Relaxed structures from a DFT study of these cases:
- an O vacancy with 2 N in place of 2 O beside it near the interface of amorphous SiO2 on amorphous InGaZnO4 (model 2)
- an O vacancy near the interface of amorphous SiO2 on amorphous InGaZnO4 (model 2)

They can include metastable forms and reference structures, such as a clean host or a free molecule. Learned potentials proposed many of the starting structures, and made any amorphous part.

A periodic cell (Ga20In20N2O147Si35Zn20, charge -1, net moment 1 μB), relaxed in HSE06:
244
Lattice="11 0 0 0 11 0 0 0 26.7144" pbc="T T T"
O 1.228 6.931 0.05
O 3.413 9.148 0.068
In 10.731 9.552 0.094
Zn 9.017 1.766 0.323
N 7.537 3.138 0.49
Zn 5.776 0.206 0.694
Zn 10.909 3.782 0.658
O 6.756 6.74 0.716
O 6.608 9.385 0.925
O 9.471 0.01 0.96
Ga 2.51 10.586 1.146
Zn 2.634 7.693 1.226
O 9.793 8.311 1.443
O 3.947 6.407 1.727
Zn 10.852 6.704 1.669
Zn 2.488 2.602 1.797
O 1.418 9.256 1.816
O 4.203 10.991 1.808
N 9.186 5.598 1.929
O 1.216 4.172 2.034
O 9.822 2.762 2.065
O 1.622 0.953 2.175
In 8.294 9.44 2.317
Zn 10.522 0.882 2.503
In 5.748 6.689 2.596
In 7.897 3.45 2.698
O 3.648 3.461 2.988
O 1.346 6.884 2.96
In 2.814 5.357 3.171
O 7.434 7.718 3.428
O 6.638 2.078 3.546
Ga 4.58 10.275 3.465
O 6.811 5.132 3.623
Ga 1.559 8.612 3.64
O 8.943 10.939 3.586
In 0.102 3.647 3.737
Ga 8.641 6.144 3.762
O 3.486 8.806 3.755
O 6.391 10.229 3.785
Zn 4.821 2.445 4.082
Zn 1.938 0.828 4.274
O 0.23 1.712 4.34
O 9.234 4.218 4.398
O 4.452 6.297 4.425
O 3.884 0.65 4.51
Ga 7.356 0.701 4.544
O 0.918 10.052 4.642
O 9.815 6.997 4.84
O 1.56 4.684 5.083
Zn 6.9 8.679 5.144
Zn 10.124 0.173 5.181
Ga 5.778 5.183 5.298
Ga 3.703 7.758 5.449
O 1.772 7.815 5.57
O 8.662 1.407 5.712
O 4.605 3.706 5.659
O 5.028 9.047 5.977
Ga 2.787 3.683 6.145
In 0.235 6.375 6.144
O 8.261 9.649 6.15
O 6.621 6.756 6.165
O 6.187 0.983 6.284
O 2.433 1.855 6.348
In 9.073 3.309 6.403
O 7.093 4.261 6.385
In 4.312 0.096 6.53
Ga 1.105 9.503 6.481
O 0.025 0.007 6.953
O 3.922 6.748 7.052
O 9.554 5.295 7.242
Zn 7.888 0.44 7.342
Zn 6.171 2.754 7.254
Ga 7.751 5.829 7.316
O 2.703 9.918 7.294
Ga 0.925 1.523 7.418
O 10.895 3.031 7.439
Zn 5.532 7.772 7.501
O 10.882 8.385 7.507
Ga 9.058 8.861 7.561
O 2.809 4.159 7.914
O 8.051 2.319 8.161
O 1.051 6.13 8.202
Ga 2.952 5.988 8.376
O 8.215 7.435 8.36
O 4.431 0.618 8.618
Zn 10.951 4.545 8.651
O 8.391 10.133 8.813
Zn 3.337 2.533 8.87
O 5.409 3.09 9.004
O 1.665 1.466 9.113
O 7.163 5.299 9.065
O 5.417 8.736 9.091
In 3.551 9.718 9.19
Ga 0.642 7.837 9.251
O 2.555 7.765 9.59
Ga 8.608 2.712 9.835
O 4.145 5.768 9.832
Ga 8.693 6.195 9.815
Ga 5.642 4.676 9.914
Zn 9.839 10.582 10.047
O 0.485 9.572 10.101
O 9.951 1.516 10.228
O 9.465 4.399 10.191
O 10.308 7.077 10.261
In 7.071 8.984 10.258
In 5.309 1.365 10.398
Ga 0.691 1.98 10.548
O 3.722 2.643 10.861
O 1.038 3.778 10.922
O 7.355 2.15 11.121
O 3.468 10.547 11.088
Ga 3.66 7.071 11.157
O 7.852 7.148 11.184
O 6.099 10.636 11.294
O 8.722 9.737 11.547
Ga 2.744 3.881 11.69
O 5.926 4.747 11.749
In 1.56 10.086 11.784
Zn 10.554 4.659 11.934
O 5.252 7.836 11.919
O 0.916 1.078 12.128
O 2.977 5.652 12.266
In 9.634 7.937 12.252
O 2.676 8.239 12.321
In 7.63 0.394 12.435
Zn 6.902 3.38 12.684
In 4.391 9.623 12.746
In 6.658 6.422 12.767
O 10.738 6.292 12.865
Zn 1.431 7.016 13.191
O 0.278 9.029 13.336
O 6.199 1.806 13.511
O 2.622 3.383 13.466
O 10.328 3.414 13.637
O 8.061 4.688 13.593
O 8.129 7.556 13.846
O 2.41 10.459 13.838
O 8.928 0.627 13.912
In 0.962 2.087 13.898
O 5.576 10.442 14.19
In 3.465 5.054 14.279
O 5.273 6.176 14.444
Si 1.113 9.813 14.517
Si 9.163 4.036 14.607
Si 5.613 0.95 14.761
O 0.139 0.012 15.048
O 2.156 6.454 15.085
O 4.16 1.502 15.231
Si 9.503 10.905 15.195
Si 8.139 8.045 15.383
O 8.976 9.408 15.411
O 8.315 2.961 15.48
O 1.642 2.417 15.746
Si 5.284 7.183 15.744
O 4.009 8.175 15.671
O 9.859 4.944 15.78
O 6.577 8.107 15.834
O 1.428 8.862 15.783
O 6.581 1.097 16.067
Si 3.167 2.361 16.143
Si 2.499 7.703 16.07
O 3.875 3.932 16.176
O 9.157 0.704 16.548
Si 7.969 1.789 16.525
O 8.799 7.129 16.517
O 5.083 6.163 16.989
Si 9.39 5.76 17.096
Si 4.653 4.679 17.444
O 2.506 7.384 17.639
O 3.175 1.86 17.668
O 5.935 3.846 17.86
O 7.947 2.342 18.042
O 8.274 4.974 17.961
O 10.557 6.139 18.148
O 0.741 0.69 18.365
Si 7.398 3.761 18.551
O 3.644 4.72 18.675
Si 2.013 1.664 18.765
O 1.394 3.08 19.231
Si 2.583 7.78 19.201
O 9.822 9.701 19.206
O 2.986 9.323 19.42
Si 10.831 10.96 19.504
Si 10.842 6.456 19.716
O 1.16 7.373 19.826
O 2.861 0.942 19.948
O 3.685 6.926 20.002
O 7.334 3.805 20.155
Si 3.763 5.33 20.176
O 9.939 1.06 20.305
O 9.698 7.367 20.429
O 0.046 5.019 20.459
O 0.923 10.356 20.543
Si 2.517 10.459 20.482
Si 1.202 3.886 20.621
Si 9.272 8.924 20.566
O 5.156 5.016 20.845
O 7.681 8.98 20.902
O 2.558 4.681 21.012
Si 6.505 4.384 21.426
Si 9.38 0.528 21.741
O 0.956 2.745 21.732
O 7.759 0.485 21.788
O 9.794 9.918 21.791
O 3.097 10.271 21.948
O 7.317 5.562 22.14
O 5.61 9.863 22.148
Si 7.204 9.972 22.127
O 6.105 3.199 22.435
O 10.008 1.452 22.9
Si 4.356 10.532 22.903
O 4.686 1.089 23.097
Si 0.41 2.234 23.155
O 9.528 5.01 23.348
O 8.77 7.419 23.409
Si 8.179 5.908 23.466
Si 5.312 2.471 23.625
O 7.737 9.712 23.635
O 1.326 1.255 24.073
O 0.4 3.522 24.097
O 4.033 3.337 24.162
O 0.832 6.04 24.316
O 4.005 9.863 24.315
Si 10.684 4.907 24.444
Si 8.769 8.706 24.399
O 7.379 5.572 24.795
O 3.022 7.411 24.838
O 10.175 9.305 24.849
O 6.32 2.242 24.869
Si 1.95 6.355 25.444
Si 3.945 8.64 25.365
O 5.463 8.122 25.54
Si 1.222 1.411 25.7
Si 3.531 3.571 25.679
O 2.739 4.956 25.81
O 8.064 8.241 25.784
O 10.11 4.879 25.965
O 2.502 2.371 26.226
O 10.89 2.095 26.279
O 1.419 10.93 26.327
Si 6.15 2.391 26.512
Si 6.684 8.128 26.581
O 4.812 3.392 26.665
In 8.063 5.178 26.673

A periodic cell (Ga20In20N2O147Si35Zn20, charge -2), relaxed in HSE06:
244
Lattice="11 0 0 0 11 0 0 0 26.7144" pbc="T T T"
In 8.032 5.247 0.079
O 1.194 6.918 0.061
O 3.415 9.028 0.164
In 10.765 9.375 0.293
Zn 8.866 1.666 0.418
N 7.524 3.153 0.485
Zn 5.687 0.285 0.614
Zn 10.768 3.522 0.615
O 6.572 6.806 0.801
O 6.53 9.482 0.879
O 9.377 10.854 0.927
Ga 2.488 10.5 1.121
Zn 0.085 6.012 1.474
Zn 2.617 7.634 1.453
Zn 2.42 2.543 1.72
O 3.833 6.176 1.709
O 4.143 0.047 1.763
O 1.298 9.211 1.775
O 1.121 4.14 1.944
N 9.186 5.514 1.889
O 1.528 0.877 2.093
O 9.801 2.606 2.078
O 9.864 8.395 2.166
In 8.112 9.704 2.341
Zn 10.514 0.819 2.511
In 5.531 6.822 2.686
In 8.028 3.761 2.813
O 1.291 6.79 2.872
O 3.389 3.268 3.147
Ga 8.961 6.889 3.139
In 2.785 5.267 3.245
O 7.389 7.883 3.385
O 4.121 8.491 3.413
Ga 4.669 10.222 3.364
O 6.535 5.133 3.512
Ga 0.437 8.368 3.455
O 8.984 0.088 3.592
O 6.721 2.254 3.557
In 0.133 3.537 3.732
O 6.474 10.406 3.722
Zn 4.878 2.483 3.992
Zn 1.94 0.624 4.083
O 3.831 0.497 4.437
O 0.379 1.652 4.43
Ga 7.395 0.869 4.542
O 9.372 4.118 4.513
O 4.303 6.154 4.524
O 10.173 7.263 4.543
O 0.738 9.893 4.527
O 1.561 4.655 5.111
Zn 6.861 8.737 5.138
Zn 10.147 0.19 5.204
Ga 5.817 5.164 5.23
Ga 3.692 7.743 5.354
O 1.816 7.791 5.578
O 4.669 3.643 5.672
O 8.69 1.391 5.79
O 4.991 9.079 5.91
Ga 2.851 3.666 6.133
In 0.29 6.35 6.09
O 6.618 6.789 6.125
O 8.265 9.635 6.133
O 6.174 1.014 6.253
In 9.114 3.314 6.428
O 7.135 4.291 6.363
Ga 1.133 9.436 6.385
In 4.27 0.153 6.482
O 2.58 1.85 6.497
O 0.101 10.973 6.92
O 3.919 6.834 7.072
Zn 6.139 2.805 7.193
O 9.613 5.384 7.16
Zn 7.841 0.452 7.342
Ga 7.765 5.865 7.257
O 2.691 9.943 7.259
Ga 0.976 1.491 7.406
Zn 5.528 7.817 7.447
O 10.92 3.001 7.497
O 10.884 8.37 7.478
Ga 9.077 8.881 7.547
O 2.835 4.186 7.898
O 8.035 2.346 8.165
O 1.079 6.145 8.221
O 8.228 7.454 8.342
Ga 2.979 6.005 8.351
O 4.462 0.613 8.603
Zn 0.001 4.56 8.629
Zn 3.336 2.514 8.812
O 8.394 10.155 8.797
O 5.415 3.111 8.979
O 7.184 5.314 9.026
O 1.671 1.433 9.131
O 5.435 8.756 9.064
In 3.559 9.726 9.14
Ga 0.647 7.842 9.222
O 2.559 7.805 9.614
Ga 8.611 2.736 9.822
O 4.152 5.785 9.83
Ga 8.699 6.214 9.783
Ga 5.656 4.7 9.875
Zn 9.841 10.602 10.029
O 0.461 9.567 10.103
O 9.477 4.419 10.169
In 7.077 9.002 10.23
O 9.937 1.53 10.253
O 10.315 7.084 10.252
In 5.325 1.388 10.357
Ga 0.687 1.984 10.533
O 3.724 2.643 10.832
O 1.039 3.779 10.923
O 7.358 2.17 11.119
Ga 3.654 7.093 11.141
O 3.468 10.539 11.06
O 7.858 7.162 11.164
O 6.1 10.656 11.29
O 8.718 9.752 11.534
Ga 2.759 3.886 11.659
O 5.943 4.761 11.722
In 1.569 10.087 11.758
Zn 10.557 4.677 11.909
O 5.255 7.846 11.907
O 0.905 1.075 12.116
In 9.643 7.949 12.218
O 2.972 5.659 12.25
O 2.687 8.25 12.345
In 7.646 0.417 12.409
Zn 6.894 3.392 12.675
In 6.659 6.437 12.74
In 4.413 9.649 12.707
O 10.733 6.298 12.862
Zn 1.431 7.019 13.168
O 0.269 9.04 13.319
O 2.642 3.378 13.442
O 6.2 1.818 13.518
O 10.334 3.422 13.64
O 8.056 4.687 13.606
O 8.13 7.558 13.834
O 2.392 10.492 13.828
O 8.906 0.623 13.925
In 0.975 2.09 13.869
O 5.558 10.447 14.196
In 3.464 5.052 14.254
O 5.271 6.168 14.433
Si 1.105 9.823 14.497
Si 9.166 4.033 14.608
Si 5.609 0.956 14.758
O 0.124 0.005 15.057
O 2.153 6.443 15.074
O 4.158 1.507 15.241
Si 9.493 10.9 15.2
Si 8.136 8.038 15.371
O 8.966 9.403 15.419
O 8.322 2.956 15.488
O 1.631 2.42 15.729
Si 5.282 7.17 15.735
O 4.008 8.162 15.681
O 9.853 4.936 15.799
O 6.574 8.094 15.827
O 1.429 8.86 15.756
O 6.573 1.101 16.072
Si 3.15 2.357 16.142
Si 2.49 7.696 16.051
O 3.855 3.929 16.184
Si 7.965 1.786 16.528
O 8.795 7.125 16.512
O 9.145 0.694 16.559
O 5.091 6.148 16.983
Si 9.364 5.754 17.105
Si 4.638 4.674 17.444
O 2.474 7.372 17.622
O 3.139 1.84 17.665
O 5.904 3.822 17.881
O 7.937 2.342 18.048
O 8.228 4.977 17.954
O 10.507 6.128 18.188
O 0.72 0.675 18.434
Si 7.373 3.755 18.559
O 3.631 4.737 18.677
Si 2.007 1.648 18.791
Si 2.548 7.785 19.178
O 1.405 3.073 19.254
O 9.83 9.671 19.309
O 2.941 9.333 19.377
Si 10.829 10.943 19.59
Si 10.826 6.446 19.747
O 1.131 7.384 19.816
O 2.879 0.933 19.963
O 3.651 6.947 19.994
O 7.32 3.808 20.165
Si 3.764 5.354 20.173
O 9.912 1.03 20.381
O 0.067 5.013 20.484
O 9.701 7.339 20.511
Si 2.542 10.447 20.494
Si 1.222 3.88 20.646
O 0.947 10.375 20.624
Si 9.29 8.898 20.678
O 5.181 5.093 20.817
O 2.583 4.676 21.025
O 7.71 8.942 21.067
Si 6.477 4.382 21.435
O 0.97 2.736 21.748
Si 9.392 0.504 21.835
O 7.775 0.435 21.942
O 9.837 9.901 21.884
O 3.2 10.187 21.912
O 7.304 5.502 22.218
Si 7.26 9.918 22.322
O 5.982 3.182 22.38
O 5.673 9.775 22.404
O 10.032 1.456 22.957
Si 4.353 10.485 22.989
O 4.661 1.051 23.114
Si 0.447 2.224 23.185
O 9.511 4.931 23.405
O 8.756 7.343 23.533
Si 5.248 2.462 23.618
Si 8.163 5.828 23.556
O 7.869 9.679 23.805
O 1.371 1.218 24.057
O 0.461 3.51 24.123
O 3.948 3.295 24.156
O 0.803 6.042 24.319
O 3.875 9.876 24.392
Si 10.695 4.869 24.482
Si 8.809 8.587 24.572
O 6.286 2.296 24.836
O 7.356 5.518 24.882
O 3.009 7.386 24.856
O 10.249 9.06 25.064
Si 3.908 8.616 25.416
Si 1.922 6.344 25.455
O 5.468 8.184 25.489
Si 1.208 1.308 25.689
Si 3.472 3.547 25.682
O 2.679 4.928 25.797
O 10.147 4.824 26.002
O 8.069 8.153 25.955
O 10.818 1.911 26.213
O 2.442 2.343 26.246
O 1.459 10.834 26.283
Si 6.148 2.455 26.49
Si 6.601 8.152 26.636
O 4.762 3.396 26.651

A periodic cell (Ga20In20O150Si35Zn20), relaxed in r2SCAN:
245
Lattice="11 0 0 0 11 0 0 0 26.7144" pbc="T T T"
In 0.003 9.026 0.07
O 7.01 1.474 0.172
In 8.436 5.844 0.163
O 3.535 9.047 0.153
Zn 9.042 1.193 0.28
O 7.294 3.969 0.526
Zn 10.738 3.553 0.648
O 6.66 6.919 0.694
O 6.781 9.51 0.881
Zn 5.901 0.205 0.986
O 9.762 10.556 0.993
Ga 2.555 10.509 1.119
Zn 2.632 7.553 1.24
O 9.728 7.803 1.28
O 3.901 6.237 1.715
O 4.234 0.056 1.804
Zn 2.345 2.537 1.765
O 1.479 9.155 1.841
O 9.57 2.444 1.861
O 1.025 4.057 2.068
O 1.625 0.828 2.186
O 9.038 5.365 2.188
In 8.48 9.258 2.227
Zn 10.571 0.72 2.481
Zn 10.595 6.608 2.51
In 5.694 6.656 2.548
In 7.892 3.493 2.601
O 3.532 3.326 2.986
O 1.433 6.827 3.005
In 2.788 5.232 3.213
O 7.427 7.696 3.329
O 6.614 2.023 3.38
O 6.663 5.013 3.544
Ga 4.58 10.274 3.466
O 8.943 10.847 3.525
Ga 1.677 8.562 3.673
In 10.976 3.582 3.799
O 3.578 8.757 3.781
O 6.372 10.233 3.776
Zn 4.819 2.388 4.018
Ga 8.333 6.064 4.057
Zn 1.917 0.797 4.271
O 0.177 1.621 4.306
Ga 7.388 0.704 4.442
O 4.428 6.235 4.437
O 3.855 0.615 4.514
O 9.111 4.116 4.499
O 9.994 6.813 4.49
O 0.926 9.967 4.637
Zn 6.949 8.691 5.046
O 1.498 4.617 5.109
Zn 10.051 0.057 5.179
Ga 5.738 5.083 5.257
Ga 3.807 7.695 5.506
O 4.536 3.622 5.612
O 7.055 6.597 5.642
O 1.866 7.738 5.632
O 8.65 1.396 5.677
O 5.147 8.975 6.029
O 8.36 9.653 6.024
Ga 2.746 3.607 6.129
In 0.204 6.323 6.13
O 6.184 0.966 6.261
O 2.399 1.79 6.345
O 6.976 4.222 6.445
In 4.326 0.06 6.523
In 9.049 3.295 6.507
Ga 1.092 9.431 6.468
O 10.989 10.923 6.947
O 4.258 6.653 7.071
O 9.529 5.356 7.189
Ga 7.731 5.837 7.235
Zn 7.88 0.421 7.299
Zn 6.144 2.678 7.283
O 2.702 9.872 7.26
Ga 0.891 1.429 7.4
O 10.793 8.289 7.427
O 10.929 2.999 7.464
Ga 8.968 8.836 7.523
Zn 5.759 7.887 7.585
O 2.741 4.141 7.932
O 1.16 6.141 8.13
O 7.746 7.566 8.104
O 8.046 2.279 8.177
Ga 3.082 6.073 8.342
O 4.423 0.618 8.603
Zn 0.725 4.294 8.633
Zn 3.367 2.458 8.832
O 8.346 10.108 8.778
O 5.391 3.062 9.014
O 7.204 5.254 9.002
O 1.668 1.401 9.085
Ga 0.616 7.758 9.183
O 5.298 8.733 9.204
In 3.472 9.747 9.199
O 2.562 7.734 9.54
O 4.189 5.75 9.827
Ga 8.576 2.616 9.883
Ga 5.681 4.647 9.897
Ga 8.687 5.94 9.901
O 10.16 7.051 10.05
Zn 9.799 10.511 10.017
O 0.452 9.479 10.08
O 9.955 1.434 10.171
In 7 8.905 10.32
In 5.252 1.319 10.463
Ga 0.677 1.943 10.509
O 9.251 4.253 10.507
O 1.022 3.812 10.698
O 3.644 2.616 10.831
O 7.3 2.033 11.128
Ga 3.724 7.088 11.132
O 3.442 10.621 11.085
O 7.849 7.058 11.153
O 6.035 10.572 11.363
O 8.685 9.695 11.532
Ga 2.718 3.923 11.611
O 5.949 4.702 11.724
In 1.536 10.091 11.758
O 5.308 7.833 11.935
Zn 10.518 4.572 11.975
O 0.888 1.091 12.104
O 2.984 5.677 12.218
In 9.641 7.907 12.18
O 2.715 8.269 12.271
In 7.562 0.322 12.512
Zn 6.967 3.352 12.65
O 10.821 6.293 12.699
In 6.692 6.367 12.787
In 4.394 9.644 12.759
Zn 1.475 7.037 13.152
O 0.289 9.028 13.308
O 2.525 3.418 13.379
O 6.17 1.856 13.531
O 8.076 4.692 13.584
O 10.348 3.429 13.661
O 8.202 7.522 13.817
O 2.409 10.49 13.814
O 8.954 0.7 13.877
In 0.96 2.051 13.911
O 5.615 10.482 14.199
In 3.439 5.039 14.25
O 5.266 6.151 14.411
Si 1.114 9.829 14.494
Si 9.172 4.059 14.624
Si 5.605 0.995 14.787
O 0.144 0.044 15.016
O 2.15 6.478 15.063
O 4.136 1.518 15.249
Si 9.501 10.954 15.168
Si 8.171 8.061 15.341
O 8.957 9.458 15.331
O 8.32 2.992 15.494
O 4.02 8.196 15.587
O 1.643 2.483 15.742
Si 5.292 7.194 15.688
O 6.595 8.107 15.743
O 9.863 5.001 15.773
O 1.427 8.889 15.761
Si 2.515 7.737 16.042
O 6.575 1.143 16.092
Si 3.163 2.409 16.161
O 3.882 3.976 16.162
O 9.16 0.732 16.535
Si 7.974 1.824 16.547
O 8.845 7.206 16.517
O 5.105 6.209 16.962
Si 9.396 5.815 17.101
Si 4.66 4.733 17.438
O 2.558 7.489 17.623
O 3.169 1.956 17.695
O 5.924 3.873 17.874
O 8.243 5.034 17.923
O 7.965 2.389 18.058
O 10.551 6.163 18.178
O 0.75 0.788 18.417
Si 7.399 3.813 18.552
O 3.646 4.824 18.664
Si 2.017 1.774 18.81
Si 2.579 7.913 19.188
O 1.399 3.188 19.288
O 9.861 9.781 19.267
O 2.995 9.452 19.437
Si 10.859 0.05 19.573
Si 10.856 6.55 19.732
O 1.13 7.537 19.77
O 2.892 1.077 19.983
O 3.649 7.043 20.009
O 7.367 3.874 20.159
Si 3.807 5.454 20.16
O 9.945 1.144 20.369
O 0.136 5.155 20.528
O 9.691 7.432 20.451
Si 2.566 10.591 20.523
Si 9.291 8.996 20.62
O 0.969 10.488 20.625
Si 1.267 3.996 20.687
O 5.269 5.258 20.741
O 2.667 4.742 21.046
O 7.7 9.061 20.982
Si 6.491 4.454 21.401
Si 9.404 0.599 21.808
O 0.999 2.877 21.821
O 9.832 9.987 21.845
O 7.78 0.554 21.894
O 3.207 10.463 21.969
Si 7.248 10.03 22.239
O 5.845 3.249 22.257
O 7.336 5.462 22.303
O 5.659 9.888 22.345
O 10.048 1.52 22.962
Si 4.396 10.616 23.03
Si 0.466 2.273 23.216
O 4.862 1.114 23.394
O 9.628 5.01 23.426
O 8.797 7.424 23.372
Si 5.302 2.639 23.633
Si 8.264 5.893 23.559
O 7.866 9.766 23.721
O 1.388 1.229 24.066
O 3.954 3.376 24.211
O 0.46 3.485 24.266
O 0.956 6.005 24.282
Si 8.88 8.683 24.391
O 3.855 9.933 24.379
Si 10.781 4.91 24.529
O 6.469 2.829 24.756
O 3.23 7.355 24.802
O 10.328 9.165 24.839
O 7.594 5.662 24.979
Si 2.067 6.386 25.394
O 5.588 8.367 25.41
Si 3.998 8.674 25.372
Si 1.22 1.284 25.695
Si 3.481 3.541 25.749
O 8.164 8.222 25.8
O 2.762 4.976 25.936
O 10.252 4.939 26.081
O 10.809 1.857 26.25
O 2.405 2.372 26.289
O 1.541 10.817 26.29
Si 6.402 2.938 26.38
Si 6.724 8.276 26.525
O 1.304 7.174 26.581
O 4.794 3.21 26.686
